Relaxed point defects in SbTe3O13NaH2 (P1)

Each is one defect in a periodic cell, named by the atoms that it adds and removes. Nearby atoms may have rearranged, and its site needn't be the most stable one. Unless it was free, the lattice is the bulk crystal's, which may come from another functional.

One O vacancy (H8Na4O51Sb4Te12, charge +2), loosely relaxed in r2SCAN:
79
Lattice="-7.1336 4.1317 -5.8617 7.1513 4.1471 -5.8724 7.1379 -8.231 -5.8441" pbc="T T T"
O 7.569 0.317 -15.677
Na 7.186 -1.978 -14.687
O 8.931 -0.475 -13.623
O 3.088 1.977 -13.636
O 3.12 -2.236 -12.169
O 7.543 -2.166 -12.18
O 10.295 -2.215 -12.16
O 5.401 1.559 -12.185
O 3.955 4.028 -12.175
Te 10.723 -4.045 -11.763
Te 1.767 -0.941 -11.73
Te 8.931 -0.935 -11.749
Sb 3.592 2.128 -11.734
Te -0.01 2.169 -11.58
O 5.292 -3.405 -11.278
O 12.436 -3.394 -11.304
O 0.391 0.331 -11.328
O 3.164 0.255 -11.275
O 7.547 0.314 -11.327
O 1.751 2.744 -11.323
O -0.448 6.472 -11.248
H 5.222 -3.139 -10.35
H 1.838 4.528 -10.29
H -1.778 -1.693 -10.237
O 10.321 -3.879 -9.876
O 3.2 -3.762 -9.868
O 8.948 -1.408 -9.861
O 6.754 2.36 -9.864
O 7.485 -3.762 -9.794
O 1.771 -1.379 -9.845
O 3.965 2.326 -9.804
O -1.82 4.773 -9.843
O -0.374 2.359 -9.74
O 1.868 5.172 -9.567
O -1.722 -1.027 -9.535
H 2.589 4.878 -8.99
Te 8.997 -3.046 -8.855
H -1.024 -1.34 -8.94
Te 1.78 -3.002 -8.785
Te 5.369 3.146 -8.815
Te -1.821 3.172 -8.776
Na 3.278 0.257 -8.67
H 6.628 -2.397 -8.13
O 8.855 -4.604 -7.755
O 3.182 -2.168 -7.814
O 7.495 -2.163 -7.759
O 5.35 1.528 -7.76
O 3.961 3.977 -7.79
O 0.396 -2.179 -7.747
O -1.836 1.574 -7.718
O -3.212 4.006 -7.737
O -0.513 4.062 -7.746
O 7.518 -6.29 -6.315
O 5.421 -2.531 -6.319
O -0.405 -0.145 -6.274
O 3.963 -0.116 -6.331
O -5.407 3.523 -6.326
O 1.853 3.559 -6.335
O 6.764 -0.142 -6.203
Sb 7.083 -8.177 -5.854
Te -0.011 -1.997 -5.863
Sb 3.562 -2 -5.877
Te -1.8 1.094 -5.857
Te 5.343 1.106 -5.87
Te -3.718 4.142 -5.906
Sb 0.085 4.168 -5.906
O 1.74 -1.387 -5.46
O 3.969 2.366 -5.502
O 3.17 -3.874 -5.424
O -3.167 2.39 -5.441
O -0.452 2.359 -5.386
H 1.804 0.293 -4.39
O -1.806 0.639 -3.987
O 3.972 -1.802 -3.947
O 1.872 1.021 -3.751
H 2.59 0.77 -3.152
Na 3.599 -4.068 -2.952
Na 0.053 2.025 -2.965
O -0.459 -0.138 -1.922

One Na vacancy (H8Na3O52Sb4Te12, charge -1), loosely relaxed in r2SCAN:
79
Lattice="-7.1336 4.1317 -5.8617 7.1513 4.1471 -5.8724 7.1379 -8.231 -5.8441" pbc="T T T"
O 7.531 0.294 -15.655
O 8.892 -0.505 -13.607
O 3.167 1.868 -13.636
O 7.534 -2.174 -12.192
O 10.295 -2.225 -12.151
O 5.395 1.543 -12.15
O 3.162 -2.212 -12.126
O 3.94 4.031 -12.106
Sb 3.576 2.141 -11.75
Te 3.555 -4.055 -11.703
Sb 7.135 -4.057 -11.716
Te 10.686 -4.055 -11.715
Te 1.771 -0.953 -11.721
Te 8.925 -0.956 -11.712
O 12.439 -3.451 -11.308
O 5.304 -3.436 -11.287
O 0.397 0.304 -11.316
O 3.147 0.266 -11.253
O 7.547 0.313 -11.329
O 1.74 2.728 -11.303
O -0.418 6.446 -11.273
H -1.818 -1.768 -10.191
H 5.381 -1.828 -10.19
H 1.816 4.361 -10.222
O 8.856 -1.429 -9.858
O 7.53 -3.859 -9.785
O 3.164 -3.823 -9.831
O 10.299 -3.842 -9.849
O 1.775 -1.415 -9.84
O 3.966 2.322 -9.802
O -0.398 2.364 -9.849
O 6.752 2.36 -9.847
O -1.775 4.782 -9.841
O -1.72 -1.043 -9.558
O 1.893 5.064 -9.557
O 5.464 -1.117 -9.535
H -1.082 -1.373 -8.913
H 6.151 -1.416 -8.921
H 2.573 4.755 -8.941
Te 1.771 -3.034 -8.778
Te 8.929 -3.018 -8.794
Na 3.665 0.011 -8.838
Te -1.798 3.135 -8.796
Te 5.356 3.155 -8.815
Na 0.098 6.193 -8.846
O 3.122 -2.189 -7.768
O -0.446 3.997 -7.784
O 3.954 3.966 -7.758
O 8.883 -4.647 -7.738
O 0.375 -2.214 -7.736
O 7.527 -2.211 -7.738
O -1.759 1.556 -7.723
O 5.339 1.55 -7.741
O -3.18 3.98 -7.738
O 7.522 -6.312 -6.312
O 5.386 -2.583 -6.303
O -0.408 -0.172 -6.263
O 6.739 -0.161 -6.279
O 3.963 -0.135 -6.334
O -5.326 3.595 -6.289
O 1.812 3.58 -6.313
Te 7.122 -2.004 -5.856
Te -1.809 1.076 -5.87
Te 5.342 1.079 -5.862
Sb 7.123 -8.193 -5.848
Te -0.021 -2.011 -5.85
Sb 3.565 -2.029 -5.843
O 3.165 -3.901 -5.466
O 3.967 2.35 -5.473
O 1.731 -1.402 -5.447
O -0.432 2.307 -5.395
O -3.163 2.363 -5.447
H 1.8 0.201 -4.334
O -1.782 0.643 -3.969
O 3.928 -1.721 -3.943
O 1.887 0.914 -3.681
H 2.565 0.603 -3.063
Na 0.094 2.057 -2.989
O -0.447 -0.155 -1.913

One H vacancy (H7Na4O52Sb4Te12, charge -1), loosely relaxed in r2SCAN:
79
Lattice="-7.1336 4.1317 -5.8617 7.1513 4.1471 -5.8724 7.1379 -8.231 -5.8441" pbc="T T T"
O 7.528 0.297 -15.654
O 8.902 -0.496 -13.596
O 3.133 1.938 -13.638
O 7.528 -2.177 -12.186
O 5.383 1.555 -12.164
O 3.962 4.01 -12.191
O 3.148 -2.225 -12.138
O 10.293 -2.207 -12.134
Te 3.55 -4.058 -11.708
Sb 7.125 -4.055 -11.713
Te 10.685 -4.046 -11.705
Te 1.774 -0.957 -11.718
Te 8.901 -0.951 -11.715
Sb 3.563 2.123 -11.729
O 5.298 -3.468 -11.3
O 12.441 -3.435 -11.297
O 0.406 0.308 -11.307
O 3.152 0.259 -11.265
O 7.524 0.308 -11.322
O 1.737 2.738 -11.299
O -0.42 6.453 -11.265
H -1.774 -1.843 -10.184
H 5.41 -1.741 -10.241
H 1.801 4.344 -10.202
O -0.406 2.359 -9.851
O 6.741 2.377 -9.85
O 7.526 -3.869 -9.791
O 3.154 -3.842 -9.838
O 10.293 -3.816 -9.839
O 1.765 -1.415 -9.839
O 8.929 -1.404 -9.843
O 3.955 2.344 -9.8
O -1.801 4.779 -9.844
O 5.477 -1.027 -9.589
O 1.89 5.058 -9.55
O -1.686 -1.131 -9.53
H -1.008 -1.441 -8.911
H 2.567 4.749 -8.929
Te 1.779 -3.034 -8.786
Te 8.893 -3.019 -8.787
Na -3.487 -0.001 -8.837
Na 3.705 -0.002 -8.838
Te -1.791 3.148 -8.8
Te 5.349 3.158 -8.801
Na 0.099 6.197 -8.848
O 3.14 -2.2 -7.778
O -3.192 3.961 -7.752
O -0.439 3.984 -7.782
O 8.901 -4.643 -7.735
O 0.382 -2.213 -7.735
O 7.52 -2.223 -7.729
O -1.811 1.535 -7.744
O 5.334 1.561 -7.736
O 3.955 3.984 -7.749
O 7.516 -6.308 -6.308
O 5.376 -2.603 -6.271
O -0.418 -0.172 -6.272
O 6.735 -0.153 -6.251
O 3.952 -0.122 -6.312
O -5.333 3.589 -6.298
O 1.809 3.597 -6.307
Sb 3.563 -2.012 -5.869
Te 7.116 -2.003 -5.871
Te -1.806 1.083 -5.865
Te 5.341 1.094 -5.868
Sb 7.121 -8.191 -5.848
Te -0.029 -2.015 -5.848
O -3.182 2.343 -5.469
O 3.97 2.363 -5.463
O 3.13 -3.875 -5.394
O 1.729 -1.405 -5.445
O -0.424 2.3 -5.412
H 1.796 0.202 -4.341
O -1.808 0.637 -3.981
O 3.943 -1.797 -3.935
O 1.882 0.913 -3.687
H 2.56 0.605 -3.067
Na 0.094 2.061 -2.986
O -0.451 -0.143 -1.913

One Te vacancy (H8Na4O52Sb4Te11, charge -6), loosely relaxed in r2SCAN:
79
Lattice="-7.1336 4.1317 -5.8617 7.1513 4.1471 -5.8724 7.1379 -8.231 -5.8441" pbc="T T T"
O 7.319 0.305 -15.72
Na 7.632 -1.642 -14.779
O 3.13 1.98 -13.677
O 8.937 -0.389 -13.48
O 3.123 -2.201 -12.347
O 4.011 3.993 -12.282
O 10.205 -2.258 -12.143
O 7.481 -2.149 -12.135
O 5.383 1.56 -12.078
Te 8.89 -0.859 -11.766
Sb 3.585 2.129 -11.758
Sb -0.003 -3.986 -11.658
Te 3.453 -4.016 -11.679
Sb 7.082 -3.992 -11.717
Te 10.644 -4.033 -11.722
Te 1.76 -0.99 -11.683
O 5.277 -3.403 -11.371
O 12.358 -3.396 -11.412
O 3.178 0.294 -11.354
O 1.756 2.813 -11.383
O 0.444 0.398 -11.334
O 7.55 0.367 -11.117
H 5.326 -1.958 -10.177
H 1.782 4.244 -10.193
O 1.763 -1.415 -9.953
O 3.073 -3.892 -9.949
H -1.546 -2.102 -9.948
O 8.906 -1.435 -9.866
O 6.682 2.433 -9.852
O 10.268 -3.85 -9.828
O 7.483 -3.836 -9.771
O 3.878 2.424 -9.828
O -0.328 2.465 -9.847
O -1.764 4.813 -9.847
O 5.475 -1.188 -9.599
O 1.893 4.97 -9.558
O -1.477 -1.344 -9.347
H 6.102 -1.495 -8.929
Na 3.476 -0.392 -8.899
Na -3.239 -0.086 -8.908
H 2.563 4.659 -8.929
Te 8.894 -3.006 -8.8
H -0.716 -1.596 -8.754
Te -1.777 3.19 -8.807
Te 5.299 3.178 -8.814
O 7.513 -2.144 -7.771
O -1.707 1.549 -7.773
O 5.252 1.552 -7.79
O 3.84 3.921 -7.778
O -3.165 3.964 -7.762
O -0.4 3.97 -7.786
O 8.856 -4.572 -7.733
O 3.198 -2.211 -7.702
O 0.426 -2.07 -7.624
O 7.467 -6.249 -6.467
O -5.383 3.63 -6.528
O 6.717 -0.152 -6.328
O 3.956 -0.087 -6.266
O 5.418 -2.581 -6.211
O 1.756 3.558 -6.24
O -0.391 -0.056 -6.127
Sb 3.504 -2.056 -5.921
Te 0.031 -1.992 -5.884
Te 7.126 -1.969 -5.867
Te -1.818 1.119 -5.871
Te 5.321 1.115 -5.889
O -3.236 2.297 -5.624
O 6.712 2.291 -5.547
O 3.95 2.391 -5.458
O -0.501 2.389 -5.342
O 3.17 -3.903 -5.219
O 1.74 -1.388 -5.217
H 1.801 0.097 -4.232
O 4.024 -1.802 -3.962
O -1.92 0.687 -3.966
O 1.892 0.866 -3.635
H 2.521 0.576 -2.954
Na 0.111 2.054 -2.973
O -0.557 -0.103 -1.9

One Te vacancy (H8Na4O52Sb4Te11, charge -5, atomic moments summing to 0.9 μB), loosely relaxed in r2SCAN:
79
Lattice="-7.1336 4.1317 -5.8617 7.1513 4.1471 -5.8724 7.1379 -8.231 -5.8441" pbc="T T T"
O 7.347 0.322 -15.737
Na 7.648 -1.663 -14.824
O 3.136 1.993 -13.704
O 8.948 -0.465 -13.501
O 3.116 -2.191 -12.311
O 4.011 4.001 -12.287
O 10.245 -2.243 -12.076
O 7.473 -2.15 -12.086
O 5.421 1.6 -12.143
Te 8.89 -0.882 -11.774
Sb 3.588 2.141 -11.79
Sb 0.007 -3.997 -11.679
Te 3.461 -4.014 -11.68
Sb 7.09 -4.003 -11.71
Te 10.645 -4.037 -11.708
Te 1.746 -0.972 -11.691
O 5.286 -3.414 -11.38
O 12.367 -3.442 -11.395
O 3.178 0.31 -11.402
O 0.35 0.386 -11.435
O 1.732 2.783 -11.408
O 7.553 0.366 -11.13
H 1.782 4.175 -10.228
H 5.248 -1.997 -10.129
O 3.102 -3.872 -9.944
H -1.466 -2.146 -9.923
O 8.915 -1.413 -9.871
O 1.725 -1.294 -9.935
O -0.374 2.43 -9.894
O -1.774 4.792 -9.856
O 10.261 -3.863 -9.824
O 7.487 -3.839 -9.77
O 3.889 2.399 -9.848
O 6.665 2.4 -9.833
O 1.884 4.903 -9.592
O 5.361 -1.245 -9.518
O -1.373 -1.379 -9.332
H 6.08 -1.509 -8.921
Na 3.436 -0.251 -8.89
Na -3.174 -0.126 -8.931
H 2.541 4.595 -8.947
Te 8.895 -3.001 -8.812
H -0.552 -1.586 -8.833
Te -1.754 3.19 -8.789
Te 5.275 3.18 -8.807
O 7.497 -2.122 -7.808
O -1.676 1.547 -7.765
O 5.213 1.549 -7.781
O 3.828 3.931 -7.778
O -3.142 3.983 -7.755
O -0.367 3.971 -7.796
O 8.86 -4.565 -7.735
O 3.002 -2.128 -7.666
O 0.633 -2.051 -7.55
O 7.477 -6.255 -6.465
O -5.368 3.631 -6.535
O 6.69 -0.147 -6.351
O 5.33 -2.515 -6.318
O 1.764 3.572 -6.255
O 3.923 -0.092 -6.242
O -0.385 -0.078 -6.117
Te 7.09 -1.964 -5.917
Te -1.812 1.115 -5.866
Te 5.306 1.115 -5.883
Te 0.04 -1.985 -5.832
Sb 3.481 -2.013 -5.816
O -3.223 2.301 -5.63
O 6.702 2.285 -5.544
O 3.928 2.371 -5.461
O 3.164 -3.875 -5.253
O -0.482 2.372 -5.344
O 1.74 -1.37 -5.138
H 1.812 0.119 -4.187
O -1.92 0.674 -3.97
O 4.03 -1.826 -3.911
O 1.902 0.898 -3.605
Na 0.106 2.066 -2.965
H 2.542 0.627 -2.926
O -0.564 -0.112 -1.905

One Sb vacancy (H8Na4O52Sb3Te12, charge -5), loosely relaxed in r2SCAN:
79
Lattice="-7.1336 4.1317 -5.8617 7.1513 4.1471 -5.8724 7.1379 -8.231 -5.8441" pbc="T T T"
O 3.092 2.033 -13.661
O 8.955 -0.461 -13.558
O 4.008 4.037 -12.269
O 7.472 -2.131 -12.156
O 5.375 1.602 -12.239
O 10.246 -2.168 -12.114
O 3.292 -2.091 -12.058
Sb 3.559 2.176 -11.755
Te 3.472 -4.007 -11.69
Sb 7.123 -4.026 -11.714
Te 10.742 -4.038 -11.721
Te 1.762 -0.968 -11.689
Te 8.888 -0.934 -11.73
O 7.507 0.327 -11.365
O 1.735 2.843 -11.369
O 5.289 -3.47 -11.311
O 12.396 -3.481 -11.344
O 3.139 0.331 -11.287
O 0.466 0.428 -11.223
H 5.326 -1.979 -10.169
H 1.807 4.34 -10.221
O 6.665 2.287 -9.907
O -1.82 4.759 -9.857
O 7.462 -3.793 -9.782
O 10.239 -3.805 -9.831
O 3.278 -3.748 -9.763
O 8.85 -1.373 -9.835
O 1.905 -1.294 -9.767
O -0.381 2.426 -9.844
O 3.945 2.402 -9.85
O 0.398 -3.724 -9.715
O -1.665 -1.404 -9.64
O 5.457 -1.239 -9.549
O 1.907 5.024 -9.539
Na 0.229 6.459 -9.267
H -0.99 -1.72 -9.022
H 6.124 -1.547 -8.917
Na -3.283 -0.076 -8.912
Na 3.7 -0.021 -8.881
H 2.536 4.654 -8.894
Te 1.768 -3 -8.821
Te 8.894 -3.017 -8.797
Te -1.78 3.201 -8.79
Te 5.339 3.173 -8.756
O 5.162 1.474 -7.822
O 3.816 3.942 -7.81
O 6.64 3.905 -7.793
O -3.141 3.998 -7.759
O -0.393 3.992 -7.782
O 8.936 -4.565 -7.728
O 3.117 -2.194 -7.722
O 7.482 -2.231 -7.746
O 0.435 -2.075 -7.675
O -1.733 1.562 -7.749
O 6.647 -0.231 -6.375
O 3.949 -0.14 -6.283
O -5.317 3.719 -6.267
O 1.806 3.674 -6.271
O 7.543 -6.192 -6.244
O 5.365 -2.644 -6.231
O -0.387 -0.121 -6.225
Te -0.034 -1.98 -5.851
Te 7.109 -1.975 -5.858
Te -1.79 1.129 -5.85
Te 5.331 1.161 -5.901
Sb 3.553 -2.001 -5.834
O 3.825 2.303 -5.532
O 6.677 2.266 -5.527
O -3.145 2.366 -5.489
O 1.727 -1.403 -5.353
O -0.383 2.327 -5.414
O 3.096 -3.85 -5.323
H 5.435 -6.251 -4.468
H 1.785 0.137 -4.264
O -1.839 0.651 -4.019
O 3.984 -1.846 -3.906
O 1.911 0.858 -3.627
H 2.507 0.491 -2.953
Na 0.117 1.799 -2.626

One Sb vacancy (H8Na4O52Sb3Te12, charge -4, atomic moments summing to 0.9 μB), loosely relaxed in r2SCAN:
79
Lattice="-7.1336 4.1317 -5.8617 7.1513 4.1471 -5.8724 7.1379 -8.231 -5.8441" pbc="T T T"
O 7.539 0.406 -15.561
O 3.074 2.019 -13.642
O 8.974 -0.464 -13.549
O 3.913 4.074 -12.266
O 7.474 -2.15 -12.162
O 5.356 1.625 -12.247
O 0.692 -2.323 -12.12
O 10.229 -2.181 -12.092
O 3.444 -2.016 -12.026
Sb 7.168 -4.046 -11.713
Te 10.762 -4.041 -11.697
Te 3.554 -3.92 -11.699
Te 1.859 -0.968 -11.679
Te 8.876 -0.942 -11.72
Sb 3.555 2.204 -11.747
O 7.491 0.333 -11.384
O 5.346 -3.472 -11.271
O 12.406 -3.446 -11.334
O 0.404 0.275 -11.326
O 1.697 2.739 -11.319
O 3.147 0.362 -11.243
H 12.563 -2.107 -10.309
H 5.381 -1.931 -10.167
H 1.759 4.259 -10.171
O 6.653 2.31 -9.913
O -1.757 4.738 -9.856
O 7.489 -3.852 -9.771
O 10.263 -3.817 -9.802
O 3.25 -3.748 -9.805
O 8.822 -1.383 -9.823
O 1.915 -1.299 -9.772
O -0.415 2.307 -9.835
O 3.935 2.415 -9.84
O -1.668 -1.393 -9.63
O 5.474 -1.199 -9.533
O 1.889 4.976 -9.53
Na 0.213 6.434 -9.25
H -1.018 -1.721 -8.99
H 6.154 -1.488 -8.905
Na -3.322 -0.079 -8.918
H 2.526 4.628 -8.88
Te 1.751 -3.005 -8.804
Te 8.899 -3.032 -8.8
Na 3.71 -0.008 -8.838
Te -1.776 3.184 -8.796
Te 5.328 3.198 -8.764
O 5.195 1.491 -7.825
O -0.377 3.932 -7.773
O 3.814 3.932 -7.787
O -3.118 4.056 -7.75
O 8.946 -4.595 -7.706
O 7.474 -2.276 -7.742
O 3.12 -2.204 -7.731
O 0.429 -2.048 -7.679
O -1.807 1.56 -7.743
O 6.647 -0.29 -6.359
O -5.354 4.008 -6.362
O 3.966 -0.14 -6.293
O 5.332 -2.691 -6.229
O -0.46 -0.107 -6.221
O 1.833 3.613 -6.243
Te -0.052 -1.961 -5.857
Te 7.077 -2.048 -5.855
Te 5.37 1.145 -5.911
Sb 3.535 -1.997 -5.829
Te -1.868 1.144 -5.849
O 6.742 2.227 -5.551
O -3.268 2.422 -5.565
O 3.891 2.305 -5.496
O 1.711 -1.372 -5.378
O -0.462 2.336 -5.4
O 3.066 -3.839 -5.3
H 1.805 0.194 -4.323
O -1.951 0.699 -4.026
O 3.947 -1.801 -3.899
O 1.92 0.909 -3.676
H 2.536 0.551 -3.016
Na 0.132 1.871 -2.724
O -0.512 -0.16 -1.991

One interstitial O atom (H8Na4O53Sb4Te12, charge -2), loosely relaxed in r2SCAN:
81
Lattice="-7.1336 4.1317 -5.8617 7.1513 4.1471 -5.8724 7.1379 -8.231 -5.8441" pbc="T T T"
O 7.522 0.347 -15.681
O 3.127 2 -13.656
O 8.892 -0.488 -13.609
O 7.516 -2.148 -12.188
O 5.379 1.601 -12.198
O 3.974 4.056 -12.223
O 3.134 -2.22 -12.136
O 10.288 -2.19 -12.125
Sb 3.572 2.19 -11.753
Te 3.545 -4.047 -11.703
Sb 7.127 -4.026 -11.727
Te 10.675 -4.028 -11.723
Te 1.831 -0.874 -11.708
Te 8.902 -0.934 -11.731
O 7.527 0.33 -11.35
O 5.302 -3.426 -11.298
O 3.221 0.317 -11.256
O 1.742 2.802 -11.345
O -0.431 6.415 -11.25
O 12.432 -3.504 -11.236
O 0.483 0.395 -11.234
H 5.365 -1.895 -10.171
H 1.811 4.329 -10.191
O 10.278 -3.797 -9.86
O 6.706 2.349 -9.871
O -0.393 2.432 -9.852
O -1.858 4.786 -9.862
O 3.159 -3.827 -9.836
O 7.517 -3.817 -9.808
O 1.804 -1.395 -9.825
O 8.883 -1.367 -9.85
O 3.926 2.396 -9.82
O -1.647 -1.141 -9.572
O 5.461 -1.174 -9.525
O 1.9 5.053 -9.547
H -1.012 -1.524 -8.947
H 6.118 -1.498 -8.887
Na -3.428 0.006 -8.865
H 2.586 4.759 -8.926
Te 1.781 -3.021 -8.79
Te 8.905 -2.989 -8.807
Na 3.688 0.01 -8.834
Te -1.802 3.173 -8.801
Te 5.338 3.171 -8.817
Na 0.108 6.194 -8.844
O 3.139 -2.208 -7.755
O 5.277 1.553 -7.758
O -0.465 4.045 -7.787
O 3.968 4.022 -7.757
O 8.966 -4.569 -7.73
O 0.387 -2.19 -7.739
O 7.505 -2.201 -7.741
O -1.774 1.564 -7.746
O -3.204 3.965 -7.746
O 6.303 -5.623 -6.908
O 7.463 -6.304 -6.448
O 5.375 -2.574 -6.264
O -0.397 -0.144 -6.271
O 3.92 -0.127 -6.328
O 6.688 -0.145 -6.309
O -5.352 3.633 -6.292
O 1.797 3.626 -6.34
Te -0.028 -1.991 -5.861
Sb 3.555 -2.012 -5.856
Te 7.112 -1.967 -5.86
Te -1.785 1.109 -5.871
Te 5.296 1.099 -5.88
Sb 7.094 4.13 -5.877
O -3.166 2.363 -5.47
O 3.931 2.368 -5.497
O 3.128 -3.869 -5.386
O 1.728 -1.401 -5.427
O -0.415 2.338 -5.421
H 5.389 -5.928 -4.421
H 1.796 0.169 -4.325
O -1.778 0.644 -3.997
O 3.945 -1.807 -3.932
O 1.866 0.891 -3.678
Na 0.073 2.101 -3.071
H 2.525 0.592 -3.033
O -0.43 -0.239 -1.909

One interstitial Na atom (H8Na5O52Sb4Te12, charge +1), loosely relaxed in r2SCAN:
81
Lattice="-7.1336 4.1317 -5.8617 7.1513 4.1471 -5.8724 7.1379 -8.231 -5.8441" pbc="T T T"
O 7.548 0.289 -15.697
H 5.001 2.047 -15.18
O 3.124 1.966 -13.666
O 8.934 -0.492 -13.637
O 3.175 -2.213 -12.172
O 7.56 -2.179 -12.23
O 5.391 1.545 -12.212
O 3.958 4.027 -12.199
O 10.361 -2.172 -12.146
Te 1.801 -0.963 -11.762
Te 8.916 -0.948 -11.762
Sb 3.582 2.137 -11.754
Te 3.578 -4.053 -11.737
Te 10.715 -4.048 -11.748
O 12.474 -3.409 -11.38
O 0.366 0.276 -11.39
O 7.561 0.319 -11.359
O 5.328 -3.438 -11.329
O 3.143 0.275 -11.286
O 1.741 2.726 -11.336
O -0.386 6.436 -11.313
H 5.376 -1.801 -10.238
H 1.821 4.363 -10.235
O 3.187 -3.807 -9.869
O 10.371 -3.746 -9.869
O 1.759 -1.404 -9.88
O 8.909 -1.39 -9.877
O -0.402 2.324 -9.887
O 6.744 2.355 -9.895
O -1.758 4.767 -9.888
O 7.557 -3.866 -9.833
O 3.969 2.349 -9.83
O 5.462 -1.083 -9.592
O 1.921 5.084 -9.596
O -1.819 -1.191 -9.369
H 6.148 -1.38 -8.977
H 2.592 4.771 -8.971
H -0.994 -1.213 -8.852
Na 3.669 0.038 -8.869
Na 0.121 6.197 -8.89
Te 1.786 -3.03 -8.826
Te 8.924 -3.025 -8.831
Te -1.774 3.149 -8.832
Te 5.371 3.161 -8.839
O 8.929 -4.64 -7.777
O 0.388 -2.207 -7.779
O 3.138 -2.187 -7.808
O 7.508 -2.231 -7.782
O -1.821 1.536 -7.779
O 5.341 1.558 -7.773
O -3.154 3.98 -7.777
O -0.402 3.968 -7.829
O 3.977 3.991 -7.788
O 3.968 -0.113 -6.359
O 7.501 -6.29 -6.336
O 5.378 -2.644 -6.286
O -0.417 -0.177 -6.33
O 6.721 -0.178 -6.34
O -5.297 3.602 -6.346
O 1.844 3.611 -6.329
Te -0.022 -2.01 -5.892
Sb 3.554 -1.981 -5.898
Te 7.131 -1.994 -5.897
Te -1.789 1.088 -5.896
Te 5.356 1.099 -5.901
Sb 0.013 4.17 -5.92
Na 5.357 -5.058 -5.771
O 3.186 -3.887 -5.451
O 1.728 -1.404 -5.469
O -0.396 2.299 -5.461
O -3.148 2.36 -5.479
O 4.004 2.377 -5.469
H 1.864 0.196 -4.379
O 3.952 -1.787 -3.969
O -1.765 0.641 -4.014
O 1.97 0.917 -3.741
H 2.639 0.609 -3.112
Na 0.176 2.011 -3.099
Na 3.474 -3.994 -2.874
O -0.413 -0.156 -1.961
Sb 0.019 0.019 -0.05

One interstitial Sb atom (H8Na4O52Sb5Te12, charge +3), loosely relaxed in r2SCAN:
81
Lattice="-7.1336 4.1317 -5.8617 7.1513 4.1471 -5.8724 7.1379 -8.231 -5.8441" pbc="T T T"
O 7.547 0.209 -15.667
O 8.914 -0.524 -13.581
O 3.057 1.965 -13.61
O 5.361 1.468 -12.17
O 3.951 3.998 -12.161
O 7.497 -2.214 -12.139
O 10.305 -2.225 -12.097
O 3.238 -2.221 -12.021
Te 10.728 -4.076 -11.712
Te 1.783 -1 -11.702
Te 8.9 -0.999 -11.704
Te 0.01 2.101 -11.684
Sb 3.57 2.114 -11.714
Te 7.083 2.089 -11.711
O 0.365 0.255 -11.355
O 12.47 -3.457 -11.298
O 7.488 0.247 -11.299
O 1.728 2.733 -11.33
O -0.388 6.374 -11.32
O 3.109 0.257 -11.187
O 5.332 -3.522 -11.136
H 5.392 -1.276 -10.487
H 1.897 4.62 -10.334
H -1.785 -1.797 -10.175
O -0.45 2.241 -9.855
O -1.747 4.702 -9.871
O 7.483 -3.893 -9.759
O 10.328 -3.852 -9.836
O 3.239 -3.804 -9.784
O 8.817 -1.452 -9.816
O 1.751 -1.447 -9.795
O 6.695 2.26 -9.845
O 3.922 2.357 -9.792
O -1.747 -1.048 -9.561
O 1.907 5.198 -9.558
O 5.418 -1.21 -9.502
H 6.238 -0.715 -9.27
H -1.001 -1.236 -8.975
H 2.588 4.833 -8.974
Te 1.716 -3.089 -8.785
Te 8.957 -3.091 -8.798
Na -3.548 0.015 -8.768
Te -1.778 3.115 -8.784
Te 5.345 3.129 -8.796
Na 0.034 6.171 -8.846
Sb 5.27 -3.174 -8.588
Na 3.031 0.452 -8.589
O 3.273 -2.351 -7.793
O 7.385 -2.378 -7.775
O 5.264 1.49 -7.763
O -0.41 3.948 -7.793
O 8.951 -4.683 -7.725
O 0.423 -2.223 -7.712
O -1.827 1.52 -7.725
O -3.121 4.013 -7.729
O 3.973 3.978 -7.75
O 5.341 -2.614 -6.401
O 6.672 -0.255 -6.357
O 7.566 -6.366 -6.318
O -0.441 -0.233 -6.292
O 3.921 -0.169 -6.315
O -5.303 3.56 -6.268
O 1.851 3.554 -6.281
Te -1.796 1.047 -5.852
Te 5.332 1.057 -5.879
Te -3.575 4.132 -5.879
Sb 0.036 4.102 -5.9
Sb 7.138 4.124 -5.894
Sb 3.502 -2.016 -5.78
O 1.686 -1.431 -5.463
O 3.991 2.333 -5.454
O 3.104 -3.896 -5.367
O -3.147 2.338 -5.423
O -0.392 2.25 -5.419
H 1.864 0.142 -4.355
O -1.754 0.604 -3.973
O 3.939 -1.825 -3.896
O 2.027 0.885 -3.757
H 2.68 0.569 -3.116
Na 0.23 1.869 -3.018
O -0.408 -0.229 -1.931
